Relaxed surfaces of BeSe (F-43m)

Miller indices refer to the conventional cell with roughly a = 5.2 Å. A slab's termination, or an adsorbate's site, needn't be the most stable one. Unless it was free, the lattice is the bulk crystal's, which may come from another functional.

A (110) slab (9 Be and 9 Se atoms), relaxed in r2SCAN:
18
Lattice="3.65 0 0 0 5.1619 0 0 0 28.5" pbc="T T F"
Se 1.825 1.311 6.833
Be 0 0.303 7.373
Be 1.825 2.525 8.707
Se 0 3.818 8.777
Se 1.825 1.255 10.588
Be 0 5.119 10.617
Be 1.825 2.536 12.42
Se 0 3.827 12.429
Se 1.825 1.248 14.25
Be 0 5.12 14.25
Be 1.825 2.536 16.08
Se 0 3.827 16.071
Se 1.825 1.255 17.912
Be 0 5.119 17.883
Se 0 3.818 19.723
Be 1.825 2.525 19.793
Be 0 0.303 21.127
Se 1.825 1.311 21.667
